Relaxed structures: I4/mmm Sr2TiO4(001) on F-43m CuI(100)

5 cells of Sr2TiO4(001) on 4 of CuI(100), with [120] along [01-1]; the film is strained by −2.5% and −2.5% in the plane and +1.8% along its normal. The learned potential PET-MAD placed the film on the substrate, for up to three pairs of terminations. DFT then relaxed up to 6 Å on each side of the interface, with the rest of the substrate held and the rest of the film rigid, and the same atoms of each slab alone.

The interface (28 Cu, 28 I, 60 O, 30 Sr and 15 Ti atoms), relaxed in r2SCAN+rVV10:
161
Lattice="0 8.4643 0 -8.4643 0 0 0 0 51.2" pbc="T T F"
I -0.122 2.044 6.591
I -4.119 2.051 6.603
I -8.351 6.284 6.603
I -4.354 6.276 6.591
Cu -6.357 2.865 7.401
Cu -2.124 7.097 7.401
Cu -8.445 4.155 8.086
Cu -4.258 4.162 8.092
Cu -4.213 8.387 8.086
Cu -0.026 8.394 8.092
I -6.352 4.225 9.747
I -2.119 4.219 9.691
I -6.351 8.452 9.691
I -2.12 8.457 9.747
Cu -6.348 2.116 11.216
Cu -2.116 2.116 11.216
Cu -6.348 6.348 11.216
Cu -2.116 6.348 11.216
I -4.232 2.116 12.712
I 0 2.116 12.712
I -4.232 6.348 12.712
I 0 6.348 12.712
Cu -4.232 0 14.208
Cu 0 0 14.208
Cu -4.232 4.232 14.208
Cu 0 4.232 14.208
I -6.348 0 15.704
I -2.116 0 15.704
I -6.348 4.232 15.704
I -2.116 4.232 15.704
Cu -6.348 2.116 17.201
Cu -2.116 2.116 17.201
Cu -6.348 6.348 17.201
Cu -2.116 6.348 17.201
I -4.232 2.116 18.697
I 0 2.116 18.697
I -4.232 6.348 18.697
I 0 6.348 18.697
Cu -4.232 0 20.193
Cu 0 0 20.193
Cu -4.232 4.232 20.193
Cu 0 4.232 20.193
I -6.348 0.004 21.668
I -6.349 4.232 21.668
I -2.118 4.267 21.686
I -2.115 8.435 21.686
Cu -2.117 2.118 23.102
Cu -6.348 2.118 23.192
Cu -6.349 6.35 23.157
Cu -2.119 6.351 23.248
I -0.021 1.882 24.612
I -4.212 2.365 24.611
I -8.417 6.145 24.72
I -4.284 6.567 24.721
Cu -5.084 0.306 25.86
Cu -7.614 3.942 25.861
O -5.565 0.413 27.677
O -7.133 3.852 27.678
Sr -8.026 1.28 27.911
O -2.117 2.134 27.871
Sr -4.672 2.984 27.909
Sr -1.309 4.685 27.925
O -3.757 5.493 27.901
Sr -6.35 6.365 27.88
O -0.475 7.237 27.901
Sr -2.924 8.045 27.925
O -6.349 2.133 29.741
O -3.825 1.28 29.779
Ti -2.117 2.133 29.752
O -0.408 2.986 29.779
O -5.516 4.669 29.808
O -8.036 5.5 29.789
Ti -3.812 5.521 29.783
O -4.662 7.23 29.788
Ti -0.422 7.209 29.785
O -7.182 8.061 29.809
Ti -5.504 0.442 29.915
O -1.272 0.441 29.87
Ti -7.194 3.823 29.914
O -2.961 3.825 29.87
O -2.117 6.365 29.886
Sr -8.11 1.261 31.709
Sr -4.589 3.005 31.709
Sr -1.312 4.683 31.708
Sr -6.349 6.365 31.707
Sr -2.922 8.047 31.708
O -5.507 0.463 31.821
O -7.19 3.803 31.821
O -2.117 2.133 31.876
O -3.85 5.529 31.88
O -0.384 7.202 31.88
O -8.043 1.285 34.2
O -4.657 2.978 34.2
O -1.271 4.671 34.2
O -6.35 6.364 34.2
O -2.964 8.056 34.2
Sr -5.502 0.44 34.338
Sr -2.116 2.133 34.338
Sr -7.195 3.826 34.338
Sr -3.809 5.519 34.338
Sr -0.423 7.212 34.338
O -1.271 0.438 36.223
Ti -8.041 1.286 36.222
O -3.812 1.285 36.222
O -6.349 2.131 36.223
Ti -4.656 2.979 36.222
O -0.426 2.978 36.222
O -2.964 3.824 36.223
O -5.505 4.671 36.222
Ti -1.27 4.672 36.222
O -8.042 5.517 36.223
Ti -6.349 6.365 36.222
O -2.119 6.364 36.222
O -4.657 7.21 36.223
O -7.197 8.056 36.222
Ti -2.963 8.057 36.222
Sr -5.502 0.44 38.106
Sr -2.116 2.133 38.106
Sr -7.195 3.826 38.106
Sr -3.809 5.519 38.106
Sr -0.424 7.212 38.106
O -8.042 1.286 38.246
O -4.657 2.979 38.246
O -1.271 4.672 38.246
O -6.35 6.365 38.246
O -2.964 8.058 38.246
O -5.507 0.437 40.603
O -2.122 2.13 40.603
O -7.2 3.823 40.603
O -3.814 5.516 40.603
O -0.429 7.209 40.603
Sr -8.041 1.288 40.737
Sr -4.655 2.981 40.737
Sr -1.27 4.673 40.737
Sr -6.348 6.366 40.737
Sr -2.962 8.059 40.737
Ti -5.503 0.44 42.64
O -1.277 0.436 42.628
O -3.813 1.283 42.627
O -6.355 2.129 42.628
Ti -2.117 2.133 42.64
O -0.428 2.976 42.627
Ti -7.196 3.826 42.64
O -2.97 3.822 42.628
O -5.506 4.669 42.627
O -8.048 5.515 42.628
Ti -3.81 5.519 42.64
O -2.121 6.361 42.627
O -4.662 7.208 42.628
Ti -0.424 7.212 42.64
O -7.199 8.054 42.627
Sr -8.04 1.289 44.472
Sr -4.654 2.982 44.472
Sr -1.268 4.675 44.472
Sr -6.347 6.368 44.472
Sr -2.961 8.061 44.472
O -5.508 0.436 44.614
O -2.122 2.129 44.614
O -7.201 3.822 44.614
O -3.815 5.515 44.614
O -0.429 7.207 44.614

The strained slab of I4/mmm Sr2TiO4(001) alone (60 O, 30 Sr and 15 Ti atoms), relaxed in r2SCAN+rVV10:
105
Lattice="0 8.4643 0 -8.4643 0 0 0 0 30.24" pbc="T T F"
O -5.504 0.439 6.728
O -2.118 2.132 6.728
O -7.197 3.824 6.728
O -3.811 5.517 6.728
O -0.425 7.21 6.728
Sr -8.041 1.289 6.869
Sr -4.655 2.982 6.869
Sr -1.27 4.675 6.869
Sr -6.348 6.367 6.869
Sr -2.963 8.06 6.869
Ti -5.503 0.441 8.703
O -1.272 0.439 8.715
O -3.81 1.285 8.716
O -6.351 2.132 8.715
Ti -2.117 2.134 8.703
O -0.425 2.978 8.716
Ti -7.196 3.827 8.703
O -2.965 3.825 8.715
O -5.503 4.671 8.716
O -8.044 5.517 8.715
Ti -3.81 5.52 8.703
O -2.118 6.363 8.716
O -4.658 7.21 8.715
Ti -0.424 7.213 8.703
O -7.196 8.056 8.716
Sr -8.041 1.288 10.604
Sr -4.655 2.981 10.604
Sr -1.27 4.673 10.604
Sr -6.348 6.366 10.604
Sr -2.962 8.059 10.604
O -5.504 0.44 10.738
O -2.118 2.132 10.738
O -7.197 3.825 10.738
O -3.811 5.518 10.738
O -0.425 7.211 10.738
O -8.041 1.286 13.098
O -4.655 2.979 13.098
O -1.27 4.672 13.098
O -6.348 6.365 13.098
O -2.963 8.058 13.098
Sr -5.5 0.441 13.236
Sr -2.115 2.134 13.236
Sr -7.193 3.827 13.236
Sr -3.808 5.52 13.236
Sr -0.422 7.213 13.236
O -1.269 0.44 15.121
Ti -8.04 1.287 15.12
O -3.81 1.286 15.12
O -6.348 2.132 15.121
Ti -4.654 2.98 15.12
O -0.424 2.979 15.12
O -2.962 3.825 15.121
O -5.503 4.672 15.12
Ti -1.268 4.673 15.12
O -8.041 5.518 15.121
Ti -6.347 6.366 15.12
O -2.117 6.365 15.12
O -4.655 7.211 15.121
O -7.196 8.058 15.12
Ti -2.961 8.059 15.12
Sr -5.501 0.441 17.004
Sr -2.115 2.134 17.004
Sr -7.194 3.827 17.004
Sr -3.808 5.52 17.004
Sr -0.422 7.213 17.004
O -8.041 1.288 17.143
O -4.655 2.98 17.143
O -1.27 4.673 17.143
O -6.348 6.366 17.143
O -2.962 8.059 17.143
O -5.506 0.439 19.501
O -2.12 2.132 19.501
O -7.199 3.825 19.501
O -3.813 5.517 19.501
O -0.427 7.21 19.501
Sr -8.039 1.289 19.635
Sr -4.654 2.982 19.635
Sr -1.268 4.675 19.635
Sr -6.346 6.367 19.635
Sr -2.961 8.06 19.635
Ti -5.501 0.442 21.538
O -1.275 0.438 21.526
O -3.812 1.284 21.525
O -6.354 2.13 21.526
Ti -2.115 2.135 21.538
O -0.426 2.977 21.525
Ti -7.194 3.828 21.538
O -2.968 3.823 21.526
O -5.505 4.67 21.525
O -8.047 5.516 21.526
Ti -3.808 5.52 21.538
O -2.119 6.363 21.525
O -4.661 7.209 21.526
Ti -0.423 7.213 21.538
O -7.198 8.056 21.525
Sr -8.038 1.29 23.37
Sr -4.653 2.983 23.37
Sr -1.267 4.676 23.37
Sr -6.345 6.369 23.37
Sr -2.96 8.062 23.37
O -5.506 0.437 23.512
O -2.121 2.13 23.512
O -7.199 3.823 23.512
O -3.814 5.516 23.512
O -0.428 7.209 23.512

The interface (28 Cu, 28 I, 60 O, 30 Sr and 15 Ti atoms), relaxed in r2SCAN+rVV10:
161
Lattice="0 8.4643 0 -8.4643 0 0 0 0 56" pbc="T T F"
I -0.016 2.108 7.317
I -4.248 6.34 7.317
Cu -0.004 0.801 9.42
Cu -0.004 3.424 9.415
Cu -4.236 5.033 9.42
Cu -4.236 7.657 9.415
I -6.351 0.002 10.637
I -6.354 4.23 10.637
I -2.119 4.234 10.637
I -2.121 8.462 10.637
Cu -6.338 2.115 12.143
Cu -2.122 2.115 12.139
Cu -6.355 6.347 12.139
Cu -2.106 6.347 12.143
I -4.232 2.116 13.642
I 0 2.116 13.642
I -4.232 6.348 13.642
I 0 6.348 13.642
Cu -4.232 0 15.139
Cu 0 0 15.139
Cu -4.232 4.232 15.139
Cu 0 4.232 15.139
I -6.348 0 16.635
I -2.116 0 16.635
I -6.348 4.232 16.635
I -2.116 4.232 16.635
Cu -6.348 2.116 18.131
Cu -2.116 2.116 18.131
Cu -6.348 6.348 18.131
Cu -2.116 6.348 18.131
I -4.232 2.116 19.628
I 0 2.116 19.628
I -4.232 6.348 19.628
I 0 6.348 19.628
Cu -4.232 0 21.124
Cu 0 0 21.124
Cu -4.232 4.232 21.124
Cu 0 4.232 21.124
I -6.348 0 22.62
I -2.116 0 22.62
I -6.348 4.232 22.62
I -2.116 4.232 22.62
Cu -6.367 2.122 24.118
Cu -2.114 2.112 24.116
Cu -6.36 6.342 24.133
Cu -2.109 6.354 24.135
I -4.24 2.09 25.58
I -0.01 2.13 25.608
I -4.238 6.349 25.655
I -0.002 6.353 25.68
Cu -7.614 0 26.84
Cu -3.415 4.217 26.782
Cu -5.094 8.434 26.846
Cu -0.87 4.248 26.858
I -6.347 0.531 28.926
I -2.204 3.806 28.915
O -6.299 1.381 31.866
O -2.922 3.054 31.87
O -7.987 4.753 31.878
O -4.605 6.445 31.881
O -1.224 8.142 31.876
Sr -3.76 0.523 32.007
Sr -0.37 2.211 32.007
Sr -5.453 3.905 32.007
Sr -2.067 5.617 32.008
Sr -7.149 7.282 32.007
Ti -7.994 4.753 33.845
Ti -4.607 6.447 33.843
Ti -1.221 8.142 33.848
O -7.991 0.523 33.857
Ti -6.299 1.368 33.874
O -2.067 1.371 33.862
O -4.608 2.215 33.859
O -7.147 3.059 33.863
Ti -2.914 3.063 33.862
O -1.223 3.907 33.856
O -3.76 4.754 33.863
O -6.3 5.6 33.866
O -0.376 6.447 33.862
O -2.915 7.297 33.865
O -5.455 8.141 33.857
Sr -3.756 0.514 35.754
Sr -0.378 2.218 35.754
Sr -5.455 3.918 35.754
Sr -2.067 5.606 35.753
Sr -7.149 7.285 35.753
O -6.299 1.368 35.884
O -2.915 3.061 35.886
O -7.996 4.752 35.89
O -4.608 6.449 35.892
O -1.219 8.144 35.889
O -3.762 0.522 38.236
O -0.377 2.215 38.236
O -5.455 3.907 38.236
O -2.069 5.6 38.236
O -7.148 7.293 38.236
Sr -6.3 1.369 38.374
Sr -2.914 3.062 38.374
Sr -7.993 4.755 38.374
Sr -4.607 6.448 38.374
Sr -1.221 8.141 38.374
O -7.995 0.521 40.258
Ti -3.761 0.523 40.258
O -2.069 1.368 40.259
O -4.61 2.214 40.258
Ti -0.375 2.216 40.258
O -7.147 3.061 40.259
Ti -5.454 3.908 40.258
O -1.224 3.907 40.258
O -3.762 4.753 40.259
O -6.303 5.6 40.258
Ti -2.068 5.601 40.258
O -0.376 6.446 40.259
Ti -7.147 7.294 40.258
O -2.917 7.293 40.258
O -5.455 8.139 40.259
Sr -6.3 1.369 42.142
Sr -2.914 3.062 42.142
Sr -7.993 4.755 42.142
Sr -4.607 6.448 42.142
Sr -1.222 8.141 42.142
O -3.762 0.523 42.282
O -0.376 2.216 42.282
O -5.455 3.909 42.282
O -2.069 5.601 42.282
O -7.148 7.294 42.282
O -6.306 1.367 44.639
O -2.92 3.06 44.639
O -7.998 4.753 44.639
O -4.613 6.445 44.639
O -1.227 8.138 44.639
Sr -3.76 0.524 44.773
Sr -0.375 2.217 44.773
Sr -5.453 3.91 44.773
Sr -2.067 5.603 44.773
Sr -7.146 7.296 44.773
O -7.997 0.519 46.663
Ti -6.301 1.37 46.676
O -2.075 1.366 46.664
O -4.612 2.212 46.663
O -7.153 3.058 46.664
Ti -2.915 3.063 46.676
O -1.226 3.905 46.663
Ti -7.994 4.756 46.676
O -3.768 4.751 46.664
O -6.304 5.598 46.663
Ti -4.608 6.448 46.676
O -0.382 6.444 46.664
O -2.919 7.291 46.663
O -5.46 8.137 46.664
Ti -1.222 8.141 46.676
Sr -3.759 0.526 48.509
Sr -0.374 2.219 48.509
Sr -5.452 3.911 48.509
Sr -2.067 5.604 48.509
Sr -7.145 7.297 48.509
O -6.306 1.366 48.65
O -2.92 3.058 48.65
O -7.999 4.751 48.65
O -4.613 6.444 48.65
O -1.228 8.137 48.65
